Relaxed structures from a DFT study of an adlayer of CH3C on Si-terminated TaSi2(10-12)

They can include metastable forms and reference structures, such as a clean host or a free molecule. Learned potentials proposed many of the starting structures, and made any amorphous part.

A slab (C24H36Si60Ta27), relaxed in rev-vdW-DF2 with the first 45 atoms held:
147
Lattice="14.3049 0 0 -4.6427 10.6756 0 0 0 25" pbc="T T F"
Si 10.787 1.638 6
Si 6.519 2.264 6.038
Si -0.298 5.197 6
Si 9.74 5.822 6.038
Si 2.923 8.755 6
Si -1.344 9.381 6.038
Si 13.721 0.529 6.488
Si 2.636 4.087 6.488
Si 5.857 7.646 6.488
Ta 8.317 0.564 6.88
Si 4.068 1.101 6.86
Ta 11.538 4.123 6.88
Si 7.289 4.66 6.86
Ta 0.454 7.681 6.88
Si 10.509 8.218 6.86
Ta 0.257 3.004 7.31
Ta 3.478 6.563 7.31
Ta 6.698 10.121 7.31
Ta 1.67 0.107 7.74
Ta 4.891 3.665 7.74
Ta 8.112 7.224 7.74
Si 9.069 3.049 7.759
Si -2.015 6.607 7.759
Si 1.205 10.166 7.759
Si 12.182 1.921 8.132
Si 1.098 5.48 8.132
Si 4.319 9.038 8.132
Si 6.761 2.045 8.581
Si 2.493 2.671 8.62
Si 9.981 5.604 8.581
Si 5.714 6.229 8.62
Si -1.103 9.162 8.581
Si 8.935 9.788 8.62
Si 9.695 0.936 9.069
Si -1.389 4.494 9.069
Si 1.831 8.053 9.069
Si 0.042 1.508 9.442
Si 3.263 5.067 9.442
Si 6.483 8.625 9.442
Ta 4.291 0.971 9.461
Ta 7.512 4.53 9.461
Ta 10.733 8.088 9.461
Ta 10.536 3.411 9.891
Ta -0.548 6.97 9.891
Ta 2.672 10.528 9.891
Ta 11.935 0.513 10.31
Si 5.032 3.461 10.289
Ta 0.84 4.065 10.343
Si 8.255 6.999 10.301
Si -2.794 10.582 10.34
Ta 4.084 7.641 10.354
Si 8.192 2.311 10.68
Si 0.301 9.47 10.747
Si 11.342 5.9 10.751
Si 1.717 6.585 11.05
Si 4.959 10.167 11.114
Si 2.743 2.422 11.218
Si 12.773 3.089 11.206
Si 5.967 6.023 11.236
Si 9.182 9.561 11.172
Si -2.229 8.49 11.645
Si 5.639 1.369 11.674
Si 8.873 4.907 11.653
Ta 0.306 1.409 11.985
Ta 3.502 4.951 11.978
Ta 6.773 8.504 12.035
Si 10.365 1.947 12.072
Si -0.79 5.418 12.118
Si 2.488 9.042 12.225
Ta 6.542 3.794 12.419
Ta 9.744 7.322 12.398
Ta 3.334 0.183 12.591
Ta -0.001 7.99 12.831
Si 12.361 0.447 12.891
Ta 7.956 1.035 12.945
Si 1.256 4.127 12.997
Ta 11.09 4.455 13.019
Si 4.512 7.69 13.026
Si 4.133 2.874 13.247
Si -3.78 9.975 13.247
Si 7.478 6.245 13.308
Si 1.959 6.542 13.4
Si 5.201 10.136 13.503
Si 13.012 2.724 13.641
C 0.254 5.856 13.791
C 0.525 2.72 13.905
Si 8.71 3.5 13.85
C 3.688 6.274 13.899
Si -2.39 7.67 13.934
C 3.561 9.36 13.863
Si 5.594 0.542 13.983
C 6.924 9.877 13.99
C 10.76 6.237 14.18
C 0.156 9.575 14.186
C 7.258 4.703 14.348
C 4.326 1.735 14.626
C 8.398 1.807 14.747
C 11.705 3.397 14.706
C -3.116 9.224 14.724
H 1.861 1.542 15.13
C 0.942 2.13 15.245
C -0.212 5.618 15.223
H 4.648 4.919 15.279
H -1.304 5.716 15.318
C 3.888 5.704 15.296
H 8.41 9.035 15.307
C 3.138 9.077 15.293
H 2.453 8.214 15.352
C 7.395 9.456 15.368
H 0.168 1.441 15.632
H 0.055 4.608 15.57
C 10.182 6.254 15.6
H 2.961 5.234 15.674
H 9.427 5.469 15.732
C -0.153 9.253 15.656
C 6.906 4.673 15.833
H -0.827 8.392 15.789
H 6.748 8.667 15.789
H 2.635 9.934 15.758
H 0.258 6.342 15.909
H 9.698 7.213 15.855
H 4.014 8.83 15.918
H 1.119 2.89 16.028
H 4.19 6.462 16.039
C 4.04 1.999 16.092
H 6.276 3.807 16.094
H 7.416 10.298 16.085
C 8.523 1.654 16.23
C 11.612 3.206 16.179
H 6.38 5.582 16.156
H 0.768 9.004 16.203
C -3.257 9.532 16.187
H -0.612 10.1 16.185
H 3.515 2.952 16.254
H 11.389 2.153 16.428
H 10.967 6.083 16.361
H -2.783 10.492 16.449
H 9.274 0.878 16.471
H 7.806 4.608 16.469
H 9.99 9.639 16.481
H 3.431 1.22 16.58
H 10.832 3.831 16.64
H 7.569 1.296 16.66
H 4.985 2.045 16.662
H 12.574 3.434 16.677
H 8.807 2.566 16.775
H -2.81 8.76 16.831

A slab (C26H39Si60Ta27), relaxed in rev-vdW-DF2 with the first 45 atoms held:
152
Lattice="14.3049 0 0 -4.6427 10.6756 0 0 0 25" pbc="T T F"
Si 10.787 1.638 6
Si 6.519 2.264 6.038
Si -0.298 5.197 6
Si 9.74 5.822 6.038
Si 2.923 8.755 6
Si -1.344 9.381 6.038
Si 13.721 0.529 6.488
Si 2.636 4.087 6.488
Si 5.857 7.646 6.488
Ta 8.317 0.564 6.88
Si 4.068 1.101 6.86
Ta 11.538 4.123 6.88
Si 7.289 4.66 6.86
Ta 0.454 7.681 6.88
Si 10.509 8.218 6.86
Ta 0.257 3.004 7.31
Ta 3.478 6.563 7.31
Ta 6.698 10.121 7.31
Ta 1.67 0.107 7.74
Ta 4.891 3.665 7.74
Ta 8.112 7.224 7.74
Si 9.069 3.049 7.759
Si -2.015 6.607 7.759
Si 1.205 10.166 7.759
Si 12.182 1.921 8.132
Si 1.098 5.48 8.132
Si 4.319 9.038 8.132
Si 6.761 2.045 8.581
Si 2.493 2.671 8.62
Si 9.981 5.604 8.581
Si 5.714 6.229 8.62
Si -1.103 9.162 8.581
Si 8.935 9.788 8.62
Si 9.695 0.936 9.069
Si -1.389 4.494 9.069
Si 1.831 8.053 9.069
Si 0.042 1.508 9.442
Si 3.263 5.067 9.442
Si 6.483 8.625 9.442
Ta 4.291 0.971 9.461
Ta 7.512 4.53 9.461
Ta 10.733 8.088 9.461
Ta 10.536 3.411 9.891
Ta -0.548 6.97 9.891
Ta 2.672 10.528 9.891
Ta 11.948 0.532 10.348
Si 5.068 3.468 10.343
Ta 0.853 4.064 10.288
Si 8.229 7.011 10.269
Ta 4.065 7.617 10.34
Si -2.826 10.572 10.351
Si 11.424 5.856 10.639
Si 8.156 2.345 10.736
Si 0.271 9.447 10.752
Si 4.95 10.133 11.041
Si 12.843 3.043 11.124
Si 2.763 2.44 11.189
Si 5.974 5.988 11.235
Si 1.684 6.65 11.206
Si 9.176 9.575 11.221
Si -2.183 8.448 11.642
Si 5.611 1.371 11.665
Si 8.83 4.898 11.661
Ta 3.524 4.974 11.995
Si -0.736 5.532 12.036
Ta 6.738 8.504 11.988
Si 2.437 8.976 12.109
Ta 0.365 1.381 12.153
Si 10.33 1.932 12.192
Ta 9.793 7.265 12.307
Ta 3.224 0.198 12.552
Ta 6.556 3.741 12.58
Ta 7.862 0.873 12.823
Si 1.22 4.075 12.806
Ta 11.16 4.571 12.889
Si 12.347 0.619 13.008
Si 4.489 7.686 12.979
Ta 0.011 8.005 13.057
Si 4.111 2.903 13.295
Si 7.397 6.442 13.267
Si -3.79 9.512 13.325
Si 5.19 10.081 13.385
Si -1.277 3.016 13.514
Si 1.944 6.297 13.662
C 11.375 2.27 13.836
Si -2.368 6.966 13.825
C 3.478 9.431 13.772
C 1.65 0.382 13.925
Si 5.478 0.551 13.949
C 3.764 6.292 13.9
C 6.919 9.875 13.907
Si 8.804 4.092 13.962
C 0.41 3.069 14.09
C 8.045 2.437 14.18
C 10.38 7.973 14.35
C -0.202 9.74 14.281
C 7.478 5.229 14.592
C 11.806 5.211 14.676
C 4.749 2.09 14.752
C 0.709 6.999 14.778
H 5.05 5.075 15.13
C 3.064 9.194 15.213
H 10.175 1.168 15.278
C 10.928 1.974 15.254
C 4.185 5.736 15.253
C 1.301 0.446 15.407
H 1.992 9.374 15.361
C 7.199 9.497 15.354
C 0.902 3.314 15.506
H 3.278 8.162 15.527
H 6.955 8.439 15.54
H 0.254 0.749 15.567
C 7.704 2.124 15.645
H 1.981 3.127 15.593
H 8.261 9.649 15.595
H 10.485 2.854 15.74
H 3.378 5.134 15.709
C -0.645 9.689 15.739
H 7.195 1.155 15.787
H 0.744 4.372 15.752
C 9.92 7.635 15.751
H 11.778 1.641 15.875
H 9.988 6.546 15.902
H 8.874 7.892 15.939
H -1.438 8.94 15.903
H 3.619 9.868 15.889
H -3.218 10.141 15.889
H 1.941 1.145 15.955
H 4.456 6.518 15.985
H 7.046 2.89 16.071
C -2.046 5.022 16.078
C 7.214 5.429 16.078
H 6.625 10.095 16.081
H -1.018 10.654 16.1
C 4.593 2.369 16.22
H -1.002 5.336 16.204
H 8.605 2.097 16.275
H 0.38 2.723 16.271
H 6.76 6.409 16.294
C 0.765 6.977 16.277
H 12.192 3.968 16.401
H 0.193 9.419 16.401
H 3.548 2.224 16.545
H 4.832 3.416 16.471
H 6.546 4.676 16.524
H 10.53 8.117 16.538
H 8.157 5.378 16.648
H 1.043 5.994 16.693
H -0.184 7.281 16.74
H 1.536 7.673 16.652
H 11.669 5.629 16.789
H 5.215 1.717 16.851

A slab (C26H39Si60Ta27), relaxed in rev-vdW-DF2 with the first 45 atoms held:
152
Lattice="14.3049 0 0 -4.6427 10.6756 0 0 0 25" pbc="T T F"
Si 10.787 1.638 6
Si 6.519 2.264 6.038
Si -0.298 5.197 6
Si 9.74 5.822 6.038
Si 2.923 8.755 6
Si -1.344 9.381 6.038
Si 13.721 0.529 6.488
Si 2.636 4.087 6.488
Si 5.857 7.646 6.488
Ta 8.317 0.564 6.88
Si 4.068 1.101 6.86
Ta 11.538 4.123 6.88
Si 7.289 4.66 6.86
Ta 0.454 7.681 6.88
Si 10.509 8.218 6.86
Ta 0.257 3.004 7.31
Ta 3.478 6.563 7.31
Ta 6.698 10.121 7.31
Ta 1.67 0.107 7.74
Ta 4.891 3.665 7.74
Ta 8.112 7.224 7.74
Si 9.069 3.049 7.759
Si -2.015 6.607 7.759
Si 1.205 10.166 7.759
Si 12.182 1.921 8.132
Si 1.098 5.48 8.132
Si 4.319 9.038 8.132
Si 6.761 2.045 8.581
Si 2.493 2.671 8.62
Si 9.981 5.604 8.581
Si 5.714 6.229 8.62
Si -1.103 9.162 8.581
Si 8.935 9.788 8.62
Si 9.695 0.936 9.069
Si -1.389 4.494 9.069
Si 1.831 8.053 9.069
Si 0.042 1.508 9.442
Si 3.263 5.067 9.442
Si 6.483 8.625 9.442
Ta 4.291 0.971 9.461
Ta 7.512 4.53 9.461
Ta 10.733 8.088 9.461
Ta 10.536 3.411 9.891
Ta -0.548 6.97 9.891
Ta 2.672 10.528 9.891
Si 5.066 3.469 10.346
Ta 0.853 4.067 10.299
Si 8.24 7.008 10.276
Ta 4.062 7.617 10.339
Si -2.826 10.569 10.34
Ta 11.949 0.529 10.352
Si 8.161 2.351 10.736
Si 11.412 5.86 10.651
Si 0.274 9.444 10.745
Si 4.945 10.131 11.033
Si 12.843 3.037 11.114
Si 2.766 2.442 11.173
Si 5.968 5.981 11.227
Si 1.681 6.652 11.21
Si 9.178 9.57 11.218
Si -2.179 8.445 11.634
Si 5.625 1.372 11.651
Si 8.835 4.9 11.669
Ta 3.52 4.978 11.995
Si -0.746 5.528 12.04
Ta 6.73 8.499 11.976
Ta 0.373 1.378 12.146
Si 2.437 8.985 12.112
Si 10.342 1.92 12.205
Ta 9.775 7.281 12.355
Ta 3.246 0.204 12.515
Ta 6.549 3.736 12.593
Ta 7.87 0.876 12.813
Si 1.232 4.07 12.828
Ta 11.156 4.568 12.901
Si 12.374 0.582 13.027
Si 4.483 7.695 12.981
Ta 0.009 8.011 13.057
Si 4.092 2.896 13.287
Si 7.375 6.427 13.257
Si -3.726 9.552 13.29
Si 5.196 10.104 13.374
Si -1.28 2.997 13.488
Si 1.942 6.304 13.667
C 11.388 2.237 13.848
Si -2.373 6.968 13.837
C 3.493 9.435 13.772
C 1.686 0.438 13.892
Si 5.494 0.588 13.94
C 3.762 6.298 13.902
C 6.919 9.827 13.888
Si 8.803 4.084 13.976
C 0.384 3.113 14.115
C 8.029 2.433 14.197
C -0.178 9.771 14.259
C 10.43 8.054 14.367
C 7.513 5.256 14.615
C 4.798 2.144 14.742
C 11.712 5.246 14.711
C 0.694 7.004 14.776
H 5.08 5.106 15.12
C 3.066 9.209 15.213
H 10.264 1.083 15.316
C 10.963 1.935 15.272
C 4.198 5.743 15.25
H 7.875 8.465 15.261
H 1.985 9.348 15.337
C 7.128 9.264 15.288
C 1.376 0.553 15.371
H 3.311 8.19 15.549
H 0.311 0.773 15.555
C 0.711 3.402 15.57
C 7.715 2.124 15.667
H 3.408 5.115 15.701
H 6.202 8.811 15.685
C -0.604 9.727 15.724
H 7.085 1.23 15.807
H 1.973 1.342 15.843
H 10.474 2.793 15.752
H 1.797 3.431 15.756
H 0.312 4.395 15.812
C 10.09 7.959 15.85
H 11.836 1.659 15.892
H -1.406 8.993 15.902
H 3.581 9.915 15.885
H -3.04 10.298 15.904
H 4.45 6.525 15.99
H 7.458 10.021 16.02
H 3.689 0.025 16.09
C 7.244 5.485 16.094
H 9.48 7.067 16.066
H 8.638 1.935 16.236
C 4.647 2.448 16.207
H 7.204 2.956 16.169
C 11.962 5.081 16.171
H 9.543 8.832 16.228
H 0.258 2.695 16.278
H 6.821 6.482 16.292
C 0.743 6.963 16.273
H 12.132 4.027 16.446
H 0.239 9.442 16.375
H 3.587 2.415 16.512
H 4.99 3.465 16.458
H 6.551 4.759 16.546
H -1.487 5.666 16.538
H -3.304 7.882 16.47
H 8.18 5.407 16.673
H 11.082 5.424 16.745
H 0.944 5.958 16.677
H -0.181 7.335 16.738
H 1.566 7.596 16.654
H 5.193 1.746 16.854

A slab (C26H39Si60Ta27), relaxed in rev-vdW-DF2 with the first 45 atoms held:
152
Lattice="14.3049 0 0 -4.6427 10.6756 0 0 0 25" pbc="T T F"
Si 10.787 1.638 6
Si 6.519 2.264 6.038
Si -0.298 5.197 6
Si 9.74 5.822 6.038
Si 2.923 8.755 6
Si -1.344 9.381 6.038
Si 13.721 0.529 6.488
Si 2.636 4.087 6.488
Si 5.857 7.646 6.488
Ta 8.317 0.564 6.88
Si 4.068 1.101 6.86
Ta 11.538 4.123 6.88
Si 7.289 4.66 6.86
Ta 0.454 7.681 6.88
Si 10.509 8.218 6.86
Ta 0.257 3.004 7.31
Ta 3.478 6.563 7.31
Ta 6.698 10.121 7.31
Ta 1.67 0.107 7.74
Ta 4.891 3.665 7.74
Ta 8.112 7.224 7.74
Si 9.069 3.049 7.759
Si -2.015 6.607 7.759
Si 1.205 10.166 7.759
Si 12.182 1.921 8.132
Si 1.098 5.48 8.132
Si 4.319 9.038 8.132
Si 6.761 2.045 8.581
Si 2.493 2.671 8.62
Si 9.981 5.604 8.581
Si 5.714 6.229 8.62
Si -1.103 9.162 8.581
Si 8.935 9.788 8.62
Si 9.695 0.936 9.069
Si -1.389 4.494 9.069
Si 1.831 8.053 9.069
Si 0.042 1.508 9.442
Si 3.263 5.067 9.442
Si 6.483 8.625 9.442
Ta 4.291 0.971 9.461
Ta 7.512 4.53 9.461
Ta 10.733 8.088 9.461
Ta 10.536 3.411 9.891
Ta -0.548 6.97 9.891
Ta 2.672 10.528 9.891
Si 5.08 3.459 10.308
Si 8.225 7.02 10.281
Si -2.803 10.563 10.286
Ta 11.928 0.554 10.4
Ta 0.879 4.064 10.38
Ta 4.053 7.626 10.466
Si 8.197 2.341 10.654
Si 11.399 5.871 10.665
Si 0.295 9.446 10.751
Si 2.802 2.427 11.041
Si 12.86 3.031 11.242
Si 9.146 9.606 11.245
Si 4.913 10.209 11.172
Si 5.946 6.005 11.311
Si 1.607 6.571 11.301
Si 5.688 1.334 11.552
Si 8.909 4.914 11.61
Si -2.186 8.445 11.633
Ta 3.495 4.828 11.991
Si -0.809 5.579 12.015
Ta 6.778 8.534 12.049
Ta 0.472 1.328 12.115
Si 2.399 8.925 12.162
Si 10.404 2.029 12.326
Ta 9.766 7.356 12.313
Ta 3.28 0.224 12.43
Ta 6.488 3.749 12.585
Ta 7.939 1.248 12.883
Ta 11.182 4.541 12.924
Si 11.97 0.329 13.106
Si 4.111 7.19 13.11
Ta -0.063 8.051 13.059
Si 1.695 3.368 13.231
Si 7.537 6.264 13.222
Si -3.66 9.662 13.232
Si 4.211 2.609 13.321
Si 4.814 9.875 13.543
Si 5.685 0.316 13.711
Si -0.996 3.103 13.675
Si 8.822 3.724 13.706
Si 1.183 5.88 13.827
C 2.845 9.883 13.794
C 2.462 1.76 13.867
C 10.114 0.848 14.019
C 3.081 5.934 14.014
Si -2.371 6.999 13.954
C 5.444 8.178 13.966
C 13.308 1.269 14.069
C -0.341 9.939 14.208
C 5.882 2.1 14.293
C 10.499 8.196 14.345
C 0.484 4.165 14.418
C 7.444 4.87 14.422
C 11.493 5.297 14.762
C 0.396 7.239 14.859
C 2.174 1.573 15.348
H 4.743 5.304 15.27
C 3.651 5.42 15.337
H 2.896 8.292 15.314
C 2.756 9.382 15.251
C 10.258 1.409 15.426
H 10.772 2.388 15.407
C 5.912 8.069 15.419
C 13.469 0.675 15.487
H 1.996 0.528 15.61
H 3.253 4.419 15.585
H 6.591 7.224 15.582
H 8.755 8.547 15.589
H 0.144 0.231 15.688
H 1.294 2.131 15.658
C 9.748 8.081 15.654
H 6.477 8.971 15.714
H 1.785 9.611 15.711
C -0.746 9.872 15.672
H 8.095 10.545 15.658
C 5.999 2.268 15.812
H -1.734 9.392 15.791
H 9.279 1.567 15.907
C 7.371 4.999 15.941
H 9.591 7.028 15.923
H 3.521 9.869 15.881
H 3.009 1.937 15.97
C 0.324 4.103 15.951
H 10.838 0.745 16.087
H 5.074 7.959 16.128
H 3.86 0.173 16.163
H 7.047 2.255 16.151
H 5.555 3.207 16.169
C 11.312 5.132 16.243
H 3.427 6.082 16.194
H 5.491 1.449 16.349
H 13.283 1.419 16.279
H -0.105 3.15 16.296
H -0.372 4.881 16.283
H 6.355 5.157 16.335
H 7.976 5.853 16.288
C 0.579 7.151 16.347
H -0.048 9.281 16.264
H 7.774 4.114 16.455
H 1.27 4.24 16.498
H 10.239 5.021 16.481
H 10.288 8.558 16.495
H 11.787 4.195 16.585
H 1.209 6.316 16.677
H 1.044 8.055 16.774
H 11.708 5.953 16.864
H -0.395 7.041 16.858

A slab (C28H42Si60Ta27), relaxed in rev-vdW-DF2 with the first 45 atoms held:
157
Lattice="14.3049 0 0 -4.6427 10.6756 0 0 0 25" pbc="T T F"
Si 10.787 1.638 6
Si 6.519 2.264 6.038
Si -0.298 5.197 6
Si 9.74 5.822 6.038
Si 2.923 8.755 6
Si -1.344 9.381 6.038
Si 13.721 0.529 6.488
Si 2.636 4.087 6.488
Si 5.857 7.646 6.488
Ta 8.317 0.564 6.88
Si 4.068 1.101 6.86
Ta 11.538 4.123 6.88
Si 7.289 4.66 6.86
Ta 0.454 7.681 6.88
Si 10.509 8.218 6.86
Ta 0.257 3.004 7.31
Ta 3.478 6.563 7.31
Ta 6.698 10.121 7.31
Ta 1.67 0.107 7.74
Ta 4.891 3.665 7.74
Ta 8.112 7.224 7.74
Si 9.069 3.049 7.759
Si -2.015 6.607 7.759
Si 1.205 10.166 7.759
Si 12.182 1.921 8.132
Si 1.098 5.48 8.132
Si 4.319 9.038 8.132
Si 6.761 2.045 8.581
Si 2.493 2.671 8.62
Si 9.981 5.604 8.581
Si 5.714 6.229 8.62
Si -1.103 9.162 8.581
Si 8.935 9.788 8.62
Si 9.695 0.936 9.069
Si -1.389 4.494 9.069
Si 1.831 8.053 9.069
Si 0.042 1.508 9.442
Si 3.263 5.067 9.442
Si 6.483 8.625 9.442
Ta 4.291 0.971 9.461
Ta 7.512 4.53 9.461
Ta 10.733 8.088 9.461
Ta 10.536 3.411 9.891
Ta -0.548 6.97 9.891
Ta 2.672 10.528 9.891
Si 5.055 3.426 10.3
Ta 0.86 4.071 10.313
Si 8.261 7.027 10.321
Si -2.806 10.597 10.312
Ta 11.93 0.539 10.415
Ta 4.058 7.598 10.417
Si 8.186 2.34 10.634
Si 11.378 5.866 10.698
Si 0.28 9.468 10.744
Si 9.195 9.576 11.136
Si 4.932 10.151 11.141
Si 2.712 2.439 11.166
Si 12.793 3.088 11.216
Si 5.974 5.973 11.267
Si 1.642 6.519 11.271
Si 5.658 1.315 11.586
Si 8.923 4.902 11.635
Si -2.17 8.481 11.606
Ta 0.277 1.441 11.977
Ta 3.538 4.81 11.998
Si -0.796 5.475 11.994
Ta 6.779 8.429 12.111
Si 2.427 8.941 12.087
Si 10.454 1.934 12.353
Ta 9.779 7.354 12.435
Ta 3.263 0.224 12.54
Ta 6.553 3.706 12.514
Ta 7.965 1.215 12.837
Ta 11.188 4.508 12.99
Si 4.147 7.219 13.011
Ta 0.057 8.006 12.975
Si 12.072 0.143 13.097
Si -3.887 9.913 13.249
Si 7.565 6.133 13.312
Si 4.52 2.59 13.505
Si 1.876 2.928 13.475
Si -2.094 6.929 13.501
Si 4.792 9.861 13.492
Si -0.665 3.293 13.616
Si 5.708 0.19 13.733
Si 8.83 3.622 13.731
Si 1.445 5.776 13.758
C 8.157 7.857 13.758
C 2.792 9.867 13.762
C 13.718 0.393 13.932
C 3.312 5.849 13.95
C 10.347 0.71 14.011
C 5.304 8.215 14.014
C -0.368 9.846 14.206
C 6.233 1.92 14.268
C 10.734 6.328 14.284
C 3.097 1.958 14.441
C 7.427 4.716 14.45
C 0.806 4.148 14.494
C 12.09 3.566 14.583
C 0.626 7.193 14.725
H 4.989 5.416 15.229
H 2.827 8.207 15.195
C 8.288 8.379 15.17
C 2.706 9.298 15.195
C 3.898 5.354 15.259
H 9.297 8.778 15.321
C 13.935 0.783 15.387
H 3.656 4.293 15.404
H 7.591 9.203 15.362
C 10.322 1.153 15.461
H 10.068 2.222 15.539
C 5.492 7.97 15.508
C -1.08 9.586 15.532
H 0.707 0.87 15.594
H -1.381 8.53 15.605
H -2.01 10.163 15.602
H 13.474 1.741 15.653
H 6.204 7.17 15.723
H 1.735 9.503 15.668
C 6.558 2.001 15.767
C 10.488 6.422 15.77
H 3.474 9.739 15.85
C 3.208 1.792 15.945
H 9.549 0.613 16.034
H 11.281 0.995 15.975
H 7.584 2.347 15.956
C 0.86 4.028 16.023
C 7.258 4.858 15.964
H 8.135 7.628 15.955
H 4.548 7.683 15.98
H 5.84 8.867 16.043
H 13.54 0.033 16.092
C 11.961 3.642 16.072
H 9.555 5.926 16.071
H 10.444 7.466 16.114
H 6.486 1.003 16.234
H 4.082 1.194 16.227
H 3.546 5.899 16.154
C 0.656 7.127 16.218
H 5.876 2.649 16.334
H 6.262 4.588 16.337
H 7.444 5.888 16.3
H 11.299 5.958 16.341
H 2.331 1.318 16.411
H 3.327 2.765 16.45
H 0.699 2.995 16.359
H 10.923 3.822 16.39
H 1.827 4.353 16.43
H -1.753 4.497 16.444
H -0.485 9.814 16.434
H 7.978 4.237 16.519
H 0.097 4.642 16.512
H 12.334 2.764 16.627
H -0.24 6.61 16.607
H 1.53 6.595 16.625
H 0.646 8.129 16.67

A slab (C28H42Si60Ta27), relaxed in rev-vdW-DF2 with the first 45 atoms held:
157
Lattice="14.3049 0 0 -4.6427 10.6756 0 0 0 25" pbc="T T F"
Si 10.787 1.638 6
Si 6.519 2.264 6.038
Si -0.298 5.197 6
Si 9.74 5.822 6.038
Si 2.923 8.755 6
Si -1.344 9.381 6.038
Si 13.721 0.529 6.488
Si 2.636 4.087 6.488
Si 5.857 7.646 6.488
Ta 8.317 0.564 6.88
Si 4.068 1.101 6.86
Ta 11.538 4.123 6.88
Si 7.289 4.66 6.86
Ta 0.454 7.681 6.88
Si 10.509 8.218 6.86
Ta 0.257 3.004 7.31
Ta 3.478 6.563 7.31
Ta 6.698 10.121 7.31
Ta 1.67 0.107 7.74
Ta 4.891 3.665 7.74
Ta 8.112 7.224 7.74
Si 9.069 3.049 7.759
Si -2.015 6.607 7.759
Si 1.205 10.166 7.759
Si 12.182 1.921 8.132
Si 1.098 5.48 8.132
Si 4.319 9.038 8.132
Si 6.761 2.045 8.581
Si 2.493 2.671 8.62
Si 9.981 5.604 8.581
Si 5.714 6.229 8.62
Si -1.103 9.162 8.581
Si 8.935 9.788 8.62
Si 9.695 0.936 9.069
Si -1.389 4.494 9.069
Si 1.831 8.053 9.069
Si 0.042 1.508 9.442
Si 3.263 5.067 9.442
Si 6.483 8.625 9.442
Ta 4.291 0.971 9.461
Ta 7.512 4.53 9.461
Ta 10.733 8.088 9.461
Ta 10.536 3.411 9.891
Ta -0.548 6.97 9.891
Ta 2.672 10.528 9.891
Si 5.087 3.442 10.298
Si -2.829 10.539 10.265
Ta 11.932 0.547 10.355
Ta 0.873 4.059 10.425
Si 8.271 7.016 10.354
Ta 4.068 7.605 10.42
Si 8.156 2.293 10.745
Si 11.371 5.878 10.707
Si 0.31 9.461 10.677
Si 2.824 2.462 11.008
Si 9.12 9.564 11.149
Si 4.929 10.108 11.168
Si 12.822 3.071 11.312
Si 5.962 6 11.342
Si 1.626 6.612 11.288
Si 5.645 1.299 11.57
Si -2.141 8.4 11.641
Si 8.858 4.869 11.693
Ta 3.526 4.902 11.963
Si -0.803 5.581 12.001
Ta 0.449 1.367 12.08
Si 10.295 2.03 12.133
Ta 6.807 8.461 12.141
Si 2.428 9.037 12.073
Ta 3.197 0.263 12.37
Ta 9.806 7.32 12.536
Ta 6.475 3.68 12.603
Ta 0.038 8.182 12.876
Si 11.998 0.464 12.999
Ta 11.148 4.447 12.993
Ta 7.827 1.077 13.105
Si 3.961 7.343 13.09
Si -3.714 9.687 13.066
Si 4.154 2.641 13.242
Si 1.684 3.447 13.15
Si 7.517 6.099 13.362
Si 5.236 10.092 13.566
Si 5.289 0.198 13.848
C 2.443 1.838 13.816
Si -1.009 3.096 13.785
C 8.11 7.809 13.796
C 2.094 9.718 13.786
Si 1.065 5.964 13.902
C 13.352 1.226 14.041
Si 8.779 3.504 13.977
C 2.957 6.002 13.984
Si -1.691 6.663 13.964
C 5.199 8.309 14.05
C -0.87 9.864 14.182
C 5.707 1.992 14.308
C 10.831 6.461 14.264
C 0.502 4.158 14.399
C 7.369 4.675 14.52
C 11.681 3.689 14.744
C 8.605 1.787 14.824
C -0.125 7.004 14.893
H 4.696 5.393 15.15
C 3.604 5.409 15.239
C 8.217 8.354 15.2
C 2.448 9.233 15.19
C 2.387 1.757 15.34
H 2.426 8.137 15.284
H 7.542 9.202 15.349
H 3.304 4.359 15.38
H 9.238 8.707 15.376
C -1.688 9.581 15.439
H -2.679 10.058 15.413
C 13.521 0.762 15.493
C 5.386 7.957 15.527
H 3.439 9.58 15.507
H -1.889 8.508 15.562
H 9.573 10.596 15.615
H 1.501 1.25 15.724
H 3.259 1.214 15.716
C 10.501 6.376 15.746
H 6.021 7.079 15.684
C 5.693 2.218 15.829
H 2.419 2.748 15.808
H 12.557 0.432 15.918
C 0.515 4.19 15.943
H 9.555 5.847 15.93
H 1.731 9.633 15.928
C 7.151 4.855 16.024
H 8.006 7.627 15.995
H 4.416 7.724 15.986
H 10.031 0.872 16.139
H 5.048 3.063 16.116
H 5.809 8.781 16.12
C 9.05 1.395 16.188
H -0.424 1.562 16.151
H 6.682 2.405 16.249
C 11.579 3.363 16.186
H 3.339 5.949 16.169
H 10.412 7.379 16.193
H -0.31 4.822 16.297
H 6.095 4.867 16.329
H 11.282 5.854 16.319
H 5.294 1.333 16.359
H 11.599 2.278 16.36
H 0.402 3.2 16.402
H 1.434 4.629 16.359
H 7.592 5.797 16.385
C 0.098 7.355 16.36
H -1.216 9.91 16.38
H 0.208 8.43 16.545
H 8.345 0.661 16.616
H 10.632 3.747 16.596
H 7.638 4.061 16.609
H 12.399 3.786 16.788
H 1.012 6.879 16.752
H 9.16 2.219 16.911
H -0.732 7.005 16.997
